Relaxed point defects in BaO2 (I4/mmm)

Each is one defect in a periodic cell, named by the atoms that it adds and removes. Nearby atoms may have rearranged, and its site needn't be the most stable one. Unless it was free, the lattice is the bulk crystal's, which may come from another functional.

One Ba vacancy (Ba15O32, charge -2), relaxed in r2SCAN:
47
Lattice="0 -7.6206 -6.8577 -7.6206 0 -6.8577 7.6206 0 -6.8577" pbc="T T T"
O -3.777 -7.616 -16.406
O 3.784 -7.619 -16.409
O 0.002 -3.845 -16.408
O -1.895 -5.722 -14.469
O 1.906 -5.718 -14.47
Ba -3.96 -7.616 -13.721
Ba -0.006 -3.657 -13.723
O -1.896 -5.725 -12.975
O 1.908 -5.72 -12.976
O -5.633 -5.639 -12.978
O 5.632 -5.632 -12.978
O -1.982 -1.986 -12.977
O 1.995 -1.995 -12.977
O 0.004 -7.617 -11.086
O -3.806 -3.819 -11.038
O 0.003 -3.84 -11.04
O 3.808 -3.819 -11.041
O 0.003 -0.001 -11
Ba -5.73 -5.738 -10.326
Ba -1.884 -5.739 -10.259
Ba 1.888 -5.735 -10.264
Ba 5.738 -5.739 -10.328
Ba -1.885 -1.887 -10.331
Ba 1.89 -1.886 -10.324
O 0.003 -3.786 -9.55
O 3.813 -3.806 -9.553
O -3.81 -3.81 -9.55
O 0.004 -0.003 -9.501
O -1.99 -5.631 -7.612
O 1.988 -5.64 -7.611
O -5.626 -1.996 -7.611
O 5.64 -1.985 -7.609
O -1.905 -1.902 -7.612
O 1.901 -1.9 -7.613
Ba 0.007 -3.968 -6.869
Ba -3.81 -3.81 -6.868
Ba 3.814 -3.811 -6.866
Ba 0.002 -0.001 -6.865
Ba 3.974 -0.011 -6.868
O -1.9 -1.909 -6.118
O 1.901 -1.901 -6.119
O 0.006 -3.78 -4.181
O -3.779 -0.003 -4.183
O 3.78 -0.009 -4.18
Ba -1.888 -1.886 -3.4
Ba 1.891 -1.89 -3.407
O 0.004 -0.005 -2.729

One interstitial Ba atom (Ba17O32, charge +2), loosely relaxed in r2SCAN:
49
Lattice="0 -7.6206 -6.8577 -7.6206 0 -6.8577 7.6206 0 -6.8577" pbc="T T T"
O -0.004 -7.552 -17.841
O 0.05 -3.814 -16.525
O -3.832 -7.421 -16.362
O 0.028 -7.444 -16.356
O 2.106 -5.736 -14.562
O -1.86 -5.478 -14.164
Ba 0.423 -3.803 -14.113
Ba -3.863 -7.598 -13.696
Ba 0.048 -7.58 -13.699
O -5.782 -5.71 -13.083
O 1.96 -5.703 -13.08
O 1.975 -1.907 -13.083
O 5.712 -5.717 -12.933
O -1.932 -6.169 -12.829
O -1.88 -1.452 -12.828
Ba -1.899 -3.815 -12.035
O -4.265 -3.834 -11.24
O 0.454 -3.782 -11.236
O 3.809 -3.814 -11.131
O 3.823 -7.564 -10.987
Ba -5.693 -5.772 -10.368
Ba 1.865 -5.765 -10.366
Ba 5.717 -1.987 -10.351
Ba 1.885 -1.849 -10.37
Ba 5.713 -5.631 -10.349
Ba -1.908 -6.142 -9.944
O -0.238 -3.858 -9.902
O -3.573 -3.762 -9.905
Ba -1.898 -1.477 -9.94
O 3.761 -3.806 -9.666
O 3.782 -0.176 -9.497
O 1.728 -5.742 -7.71
O -5.536 -1.877 -7.71
O 1.706 -1.885 -7.705
O -1.902 -5.764 -7.541
O -1.91 -1.856 -7.541
Ba 3.386 -3.814 -7.27
O 5.667 -2.142 -7.306
Ba -3.728 -3.81 -6.856
Ba -0.087 -3.808 -6.86
Ba -7.565 -0.02 -6.841
Ba 3.764 -0.039 -6.844
O 1.852 -1.918 -6.222
O -1.902 -1.903 -6.075
O 0.002 -3.807 -4.275
O -3.806 -0.068 -4.124
O -0.012 -0.055 -4.128
Ba 1.941 -1.852 -3.505
O 0.022 -0.199 -2.645

One interstitial Ba atom (Ba17O32, charge +1, atomic moments summing to 0.9 μB), loosely relaxed in r2SCAN:
49
Lattice="0 -7.6206 -6.8577 -7.6206 0 -6.8577 7.6206 0 -6.8577" pbc="T T T"
O 0.027 -7.517 -17.855
O 0.041 -3.803 -16.467
O -3.818 -7.435 -16.354
O 0.075 -7.417 -16.372
O 2.056 -5.741 -14.544
O -1.93 -5.487 -14.164
Ba 0.354 -3.801 -14.02
Ba -3.848 -7.588 -13.691
Ba 0.064 -7.555 -13.72
O -5.811 -5.76 -13.153
O 1.986 -5.7 -13.06
O 2.014 -1.912 -13.066
O 5.718 -5.74 -12.892
O -1.894 -6.167 -12.82
O -1.843 -1.498 -12.828
Ba -2.094 -3.84 -11.945
O -4.504 -3.783 -11.603
O 0.408 -3.754 -11.258
O 3.851 -3.817 -11.183
O 3.861 -7.578 -10.977
Ba 1.872 -5.754 -10.404
Ba -5.614 -5.674 -10.361
Ba 1.895 -1.829 -10.407
Ba 5.738 -5.636 -10.323
Ba 5.73 -1.982 -10.331
Ba -5.604 -1.912 -10.347
Ba -1.842 -6.131 -9.887
O -0.233 -3.861 -9.906
Ba -1.84 -1.503 -9.913
O 3.754 -3.803 -9.717
O -3.43 -3.823 -9.633
O 3.794 -0.162 -9.485
O 1.656 -5.759 -7.776
O 1.618 -1.875 -7.784
O -5.572 -1.88 -7.693
O -1.856 -5.81 -7.494
O -1.872 -1.814 -7.512
Ba 3.326 -3.805 -7.321
O 5.61 -2.16 -7.31
Ba -3.704 -3.816 -6.954
Ba -0.089 -3.808 -6.797
Ba -7.548 -0.051 -6.841
Ba 3.784 -0.045 -6.823
O 1.81 -1.858 -6.306
O -1.898 -1.88 -6.049
O -0.033 -3.801 -4.22
O 0.023 -0.084 -4.132
O -3.772 -0.029 -4.109
O 0.063 -0.236 -2.651

One interstitial O atom (Ba16O33, charge +2), loosely relaxed in r2SCAN:
49
Lattice="0 -7.6206 -6.8577 -7.6206 0 -6.8577 7.6206 0 -6.8577" pbc="T T T"
O -0.033 -3.81 -16.488
O -3.855 -7.617 -16.426
O 3.773 -7.619 -16.404
O -1.963 -5.742 -14.517
O 1.885 -5.725 -14.474
Ba -0.007 -3.786 -13.96
Ba -0.038 -7.6 -13.715
Ba 3.756 -7.594 -13.707
Ba 7.598 -7.609 -13.713
Ba -3.806 -3.813 -13.7
Ba 3.78 -3.812 -13.706
O -2.009 -5.812 -13.064
O -1.927 -1.857 -13.074
O -5.719 -5.728 -13
O 1.827 -5.661 -12.999
O 5.679 -5.72 -12.966
O 1.852 -1.925 -12.991
O -0.858 -4.003 -11.566
O -3.833 -7.6 -11.023
O -0.024 -7.615 -11.024
O -3.889 -3.805 -11.006
O 3.776 -3.794 -11.022
O -0.004 -0.007 -11.029
O 0.223 -3.513 -10.813
Ba -5.763 -5.699 -10.325
Ba 1.911 -5.748 -10.305
Ba 5.692 -5.736 -10.322
Ba -1.95 -1.886 -10.286
Ba -1.998 -5.824 -10.194
Ba 2.012 -1.788 -10.216
O 3.822 -3.823 -9.556
O -0.02 -0.007 -9.556
O -3.867 -3.809 -9.545
O 0.056 -3.952 -9.433
O 5.623 -1.823 -7.673
O -1.933 -5.702 -7.577
O 1.895 -5.712 -7.609
O -5.744 -1.908 -7.61
O -1.924 -1.916 -7.612
O 1.883 -1.902 -7.575
Ba -3.865 -0.041 -6.884
Ba -0.01 -3.79 -6.83
O -1.94 -1.898 -6.141
O 1.903 -1.889 -6.107
O -0.037 -3.816 -4.242
O 3.807 -0.022 -4.182
Ba -1.905 -1.916 -3.482
Ba 1.88 -1.894 -3.45
O 0.003 -0.03 -2.696

One interstitial O atom (Ba16O33, charge -2), relaxed in r2SCAN:
49
Lattice="0 -7.6206 -6.8577 -7.6206 0 -6.8577 7.6206 0 -6.8577" pbc="T T T"
O 0.033 -7.614 -17.903
Ba 1.84 -5.758 -17.09
Ba -1.908 -5.749 -17.14
O 3.832 -7.577 -16.418
O -0.02 -3.798 -16.384
O -1.882 -5.741 -14.457
O 1.852 -5.699 -14.447
Ba 3.766 -7.562 -13.776
Ba 3.779 -3.814 -13.723
Ba -3.743 -3.824 -13.575
Ba -0.071 -3.796 -13.574
O -1.912 -6.277 -13.068
O -1.895 -1.341 -13.068
O -5.722 -5.749 -12.958
O 1.911 -5.733 -12.96
O 5.726 -5.628 -12.981
O 1.91 -1.873 -12.959
O -1.904 -3.81 -12.001
O 3.791 -7.614 -11.044
O 3.898 -3.8 -11.023
O -4.373 -3.818 -10.935
O 0.565 -3.802 -10.935
Ba -1.92 -5.645 -10.429
Ba -1.891 -1.975 -10.43
Ba 1.964 -5.759 -10.23
Ba 1.973 -1.861 -10.231
O -0.015 -7.569 -9.556
O -3.795 -0.052 -9.556
O -0.022 -0.043 -9.558
O -3.836 -3.787 -9.547
O 0.029 -3.833 -9.547
O 3.832 -3.821 -9.528
O -1.916 -5.694 -7.619
O 1.949 -5.695 -7.588
O -5.761 -1.928 -7.588
O -1.894 -1.925 -7.619
O 1.955 -1.918 -7.589
O 5.694 -1.878 -7.599
Ba 0.043 -7.551 -6.913
Ba 0.036 -3.807 -6.864
Ba -3.855 -0.066 -6.915
Ba 0.041 -0.057 -6.913
O -1.916 -1.992 -6.124
O 1.896 -1.884 -6.102
O -0.087 -3.82 -4.163
O -3.844 -0.005 -4.19
O 0.02 -0.007 -4.186
Ba -1.902 -1.868 -3.424
Ba 1.846 -1.862 -3.375

One interstitial O atom (Ba16O33, charge -4), loosely relaxed in r2SCAN:
49
Lattice="0 -7.6206 -6.8577 -7.6206 0 -6.8577 7.6206 0 -6.8577" pbc="T T T"
Ba -1.917 -5.791 -17.099
Ba 1.835 -5.804 -17.099
O -0.038 -3.809 -16.374
O -1.891 -5.773 -14.434
O 1.834 -5.768 -14.441
Ba -0.042 -3.808 -13.662
Ba -3.681 -3.816 -13.508
Ba 3.598 -3.8 -13.51
O -1.907 -6.246 -13.021
O 1.828 -6.249 -13.029
O -1.893 -1.371 -13.03
O 1.837 -1.371 -13.021
O -5.72 -5.666 -12.931
O 5.65 -5.655 -12.934
O -1.747 -3.799 -11.918
O 1.658 -3.812 -11.92
O -0.043 -7.612 -11.039
O -0.038 -0.012 -11.04
O -4.325 -3.822 -10.888
O 4.242 -3.792 -10.89
Ba -1.912 -5.592 -10.315
Ba 1.816 -5.595 -10.305
Ba -1.897 -2.024 -10.304
Ba 1.835 -2.03 -10.317
O -0.028 -7.562 -9.552
O -0.054 -0.064 -9.553
O -3.848 -0.004 -9.57
O 3.773 0.001 -9.576
O -3.908 -3.777 -9.456
O 3.83 -3.837 -9.456
O -0.039 -3.807 -9.389
O -2.059 -5.673 -7.568
O 1.972 -5.666 -7.566
O -2.045 -1.955 -7.569
O 1.983 -1.945 -7.568
O 5.705 -1.852 -7.585
O -5.811 -1.846 -7.575
Ba -3.85 -0.002 -6.962
Ba 3.772 -0.003 -6.968
Ba -0.031 -7.456 -6.939
Ba -0.039 -3.808 -6.924
Ba -0.034 -0.163 -6.936
O -1.977 -1.953 -6.077
O 1.895 -1.965 -6.076
O -0.041 -3.81 -4.158
O -3.853 -0.004 -4.206
O 3.772 -0.001 -4.2
Ba -1.913 -1.816 -3.388
Ba 1.839 -1.829 -3.382

One interstitial O atom (Ba16O33, charge -1, atomic moments summing to 0.9 μB), relaxed in r2SCAN:
49
Lattice="0 -7.6206 -6.8577 -7.6206 0 -6.8577 7.6206 0 -6.8577" pbc="T T T"
Ba 1.847 -5.758 -17.101
O 3.864 -7.581 -16.408
O -0.001 -3.805 -16.393
O -1.899 -5.725 -14.463
O 1.884 -5.741 -14.449
Ba 3.801 -7.581 -13.742
Ba -3.836 -3.818 -13.68
Ba 0.027 -3.803 -13.679
Ba 3.789 -3.812 -13.707
O -1.916 -6.043 -13.026
O -5.725 -5.753 -12.96
O 1.925 -5.745 -12.959
O 5.721 -5.667 -12.982
O 1.914 -1.867 -12.96
O -1.893 -1.578 -13.025
O -1.905 -3.809 -12.138
O -3.816 -7.619 -11.038
O -0.004 -7.609 -11.038
O 3.864 -3.796 -11.027
O 0.005 0 -11.038
O -4.305 -3.819 -10.949
O 0.496 -3.8 -10.949
Ba -1.92 -5.662 -10.339
Ba 5.706 -5.725 -10.289
Ba -1.891 -1.958 -10.338
Ba 1.96 -5.754 -10.241
Ba 1.964 -1.861 -10.244
O -0.041 -7.565 -9.549
O -3.813 -3.786 -9.542
O 0.003 -3.834 -9.542
O 3.811 -3.813 -9.536
O -3.769 -0.055 -9.548
O -0.053 -0.038 -9.549
O -1.916 -5.687 -7.617
O 1.919 -5.727 -7.591
O -5.73 -1.892 -7.592
O -1.894 -1.932 -7.616
O 1.925 -1.879 -7.591
O 5.711 -1.894 -7.605
Ba 0.014 -7.578 -6.889
Ba -3.824 -0.042 -6.89
Ba 0.009 -0.038 -6.884
Ba 0.021 -3.808 -6.85
O -1.911 -1.952 -6.124
O 1.884 -1.875 -6.102
O -0.053 -3.822 -4.17
O 3.815 -0.011 -4.179
Ba -1.896 -1.894 -3.432
Ba 1.852 -1.866 -3.383

One interstitial O atom (Ba16O33, charge -3, atomic moments summing to 0.9 μB), loosely relaxed in r2SCAN:
49
Lattice="0 -7.6206 -6.8577 -7.6206 0 -6.8577 7.6206 0 -6.8577" pbc="T T T"
Ba -1.922 -5.763 -17.114
Ba 1.844 -5.82 -17.111
O 3.84 -7.588 -16.413
O -0.016 -3.814 -16.403
O 1.878 -5.805 -14.44
O -1.906 -5.729 -14.433
Ba -3.801 -7.59 -13.779
Ba 0.026 -3.831 -13.767
Ba -3.805 -3.818 -13.602
Ba 3.597 -3.806 -13.482
O 1.881 -6.268 -13.021
O -1.876 -6.052 -12.987
O -1.854 -1.616 -13.005
O 1.883 -1.37 -13.017
O -5.741 -5.673 -12.944
O 5.656 -5.703 -12.934
O -1.784 -3.71 -12.057
O 1.595 -3.826 -11.925
O -0.065 -7.586 -11.025
O -0.064 -0.025 -11.022
O -4.291 -3.842 -10.9
O 4.2 -3.782 -10.897
Ba -1.924 -5.57 -10.266
Ba 1.82 -5.606 -10.316
Ba 1.829 -2.035 -10.338
Ba -1.913 -1.986 -10.191
O -0.066 -7.543 -9.537
O -3.898 -3.773 -9.458
O 3.806 -3.838 -9.463
O -0.077 -0.053 -9.534
O -3.819 -0.009 -9.546
O -0.128 -3.812 -9.422
O -2.057 -5.669 -7.564
O 1.933 -5.716 -7.579
O 1.955 -1.9 -7.582
O 5.724 -1.891 -7.587
O -5.784 -1.834 -7.576
O -2.038 -1.95 -7.549
Ba -0.04 -7.491 -6.909
Ba -0.062 -3.817 -6.923
Ba -0.042 -0.129 -6.899
Ba 3.826 -0.031 -6.927
O 1.862 -1.967 -6.09
O -1.966 -1.925 -6.064
O -0.025 -3.817 -4.183
O -3.839 -0.004 -4.183
O 3.802 -0.019 -4.177
Ba -1.903 -1.828 -3.405
Ba 1.847 -1.828 -3.395

Ba in place of one O atom (Ba17O31, charge +2), loosely relaxed in r2SCAN:
48
Lattice="0 -7.6206 -6.8577 -7.6206 0 -6.8577 7.6206 0 -6.8577" pbc="T T T"
Ba 1.882 -5.726 -17.023
Ba -1.971 -5.611 -16.889
O -3.948 -7.595 -16.381
O 3.866 -7.594 -16.335
O 0.015 -3.742 -16.335
O 1.908 -5.7 -14.411
O -1.949 -5.641 -14.397
Ba 0.015 -7.589 -13.895
Ba 3.826 -7.608 -13.699
Ba 0.004 -3.779 -13.698
Ba 3.762 -3.855 -13.632
Ba -3.849 -3.832 -13.593
O 6.003 -5.99 -13.024
O -5.817 -5.8 -12.988
O 1.596 -1.588 -13.017
O -1.879 -5.676 -12.932
O 1.894 -5.716 -12.935
O -2.091 -2.082 -12.915
Ba -0.468 -0.429 -11.898
O 3.839 -3.764 -10.961
O -0.067 -3.503 -10.952
O -3.863 -3.852 -10.924
Ba -1.945 -5.729 -10.402
Ba 1.995 -5.615 -10.411
Ba 5.702 -1.907 -10.256
O 0.064 -7.548 -10.053
Ba 1.991 -1.953 -10.037
Ba -2.134 -2.127 -9.831
O -0.012 0 -9.631
O 0.015 -3.942 -9.518
O 3.795 -3.806 -9.473
O -3.949 -3.925 -9.443
Ba 0.298 -7.317 -7.774
O -1.905 -5.612 -7.584
O 2.067 -5.548 -7.586
O -5.624 -1.897 -7.567
O 1.962 -1.934 -7.542
O -1.936 -1.926 -7.411
O 6.036 -1.571 -7.366
Ba -0.011 -3.761 -6.713
Ba -3.773 -0.002 -6.715
O 1.923 -1.861 -6.076
O -2.084 -2.075 -5.962
O -0.27 -0.234 -4.561
O -0.028 -3.897 -4.095
O 4.122 -0.061 -4.096
O -3.911 -0.017 -4.095
Ba 1.884 -1.932 -3.544

O in place of one Ba atom (Ba15O33, charge -2), loosely relaxed in r2SCAN:
48
Lattice="0 -7.6206 -6.8577 -7.6206 0 -6.8577 7.6206 0 -6.8577" pbc="T T T"
Ba -1.82 -5.799 -17.05
O 0.053 -3.869 -16.408
O -1.877 -5.773 -14.455
O 1.863 -5.685 -14.487
Ba -3.776 -3.837 -13.75
Ba 0.005 -3.672 -13.728
O 5.509 -5.505 -13.186
O 2.01 -5.774 -13
O -1.848 -5.74 -12.97
O -5.539 -5.637 -13.001
O -1.994 -2.059 -12.996
O 1.972 -1.975 -12.986
O 6.503 -6.377 -12.676
O 0.058 -3.872 -11.06
O 3.911 -3.908 -11.086
O -3.812 -3.814 -11.073
O 0.125 -0.124 -10.904
Ba -5.71 -5.769 -10.356
Ba -1.881 -5.742 -10.36
Ba 1.938 -5.767 -10.291
Ba 1.96 -1.959 -10.31
Ba -5.703 -1.912 -10.292
Ba -1.85 -1.915 -10.341
O 3.864 -3.86 -9.594
O -3.8 -3.822 -9.587
O 0.033 -3.827 -9.57
O -3.751 -0.043 -9.56
O 3.801 -0.017 -9.574
O 0.09 -0.095 -9.413
O -2.114 -5.573 -7.809
O 2.032 -5.653 -7.632
O -1.869 -1.961 -7.625
O 5.665 -2.035 -7.628
O -5.668 -1.946 -7.62
O 1.977 -1.919 -7.616
Ba 0.051 -3.999 -6.872
Ba -3.899 -3.721 -6.945
Ba 0.047 -0.052 -6.851
Ba 3.996 -0.062 -6.88
Ba -3.936 -0.014 -6.881
O 1.914 -1.98 -6.126
O -1.91 -1.934 -6.131
O 0.03 -0.019 -4.257
O 0.008 -3.787 -4.182
O -3.75 -0.051 -4.205
O 3.822 -0.019 -4.193
Ba -1.857 -1.927 -3.43
O 0.015 -0.014 -2.758

O in place of one Ba atom (Ba15O33, charge -3, atomic moments summing to 0.9 μB), loosely relaxed in r2SCAN:
48
Lattice="0 -7.6206 -6.8577 -7.6206 0 -6.8577 7.6206 0 -6.8577" pbc="T T T"
Ba -1.812 -5.809 -16.987
O 0.051 -3.865 -16.41
O -1.88 -5.76 -14.459
O 1.85 -5.669 -14.498
Ba 4.255 -7.518 -13.791
Ba 0.039 -3.69 -13.724
O 2.007 -5.798 -13.015
O -5.544 -5.698 -13.017
O -1.859 -5.736 -12.979
O -1.965 -2.07 -13.007
O 1.973 -1.974 -12.995
O 5.434 -5.421 -12.685
O 6.429 -6.415 -12.563
O -3.831 -3.814 -11.121
O 0.08 -3.85 -11.061
O 3.791 -3.795 -11.035
O 0.17 -0.131 -10.871
Ba -1.865 -5.737 -10.411
Ba -5.685 -5.768 -10.347
Ba 1.958 -5.77 -10.329
Ba -1.837 -1.92 -10.34
Ba 1.961 -1.947 -10.274
O 0.115 -3.823 -9.571
O -3.892 -3.662 -9.644
O -3.765 -0.058 -9.577
O 3.83 -0.077 -9.595
O 3.87 -3.869 -9.549
O 0.068 -0.128 -9.387
O -2.214 -5.435 -8.054
O 2.054 -5.686 -7.651
O 5.716 -2.056 -7.639
O -5.647 -1.966 -7.633
O -1.845 -1.948 -7.629
O 2.189 -1.685 -7.53
Ba -3.839 -3.778 -6.962
Ba -0.099 -4.247 -6.913
Ba 3.779 -3.782 -6.891
Ba -3.921 -0.044 -6.889
Ba 0.091 -0.089 -6.847
O 1.666 -2.196 -6.213
O -1.932 -1.91 -6.137
O 0.038 -0.012 -4.271
O 0.051 -3.823 -4.187
O -3.757 -0.055 -4.227
O 3.807 -0.096 -4.213
Ba -1.849 -1.95 -3.469
Ba 1.883 -1.897 -3.471
O 0.012 -0.009 -2.773
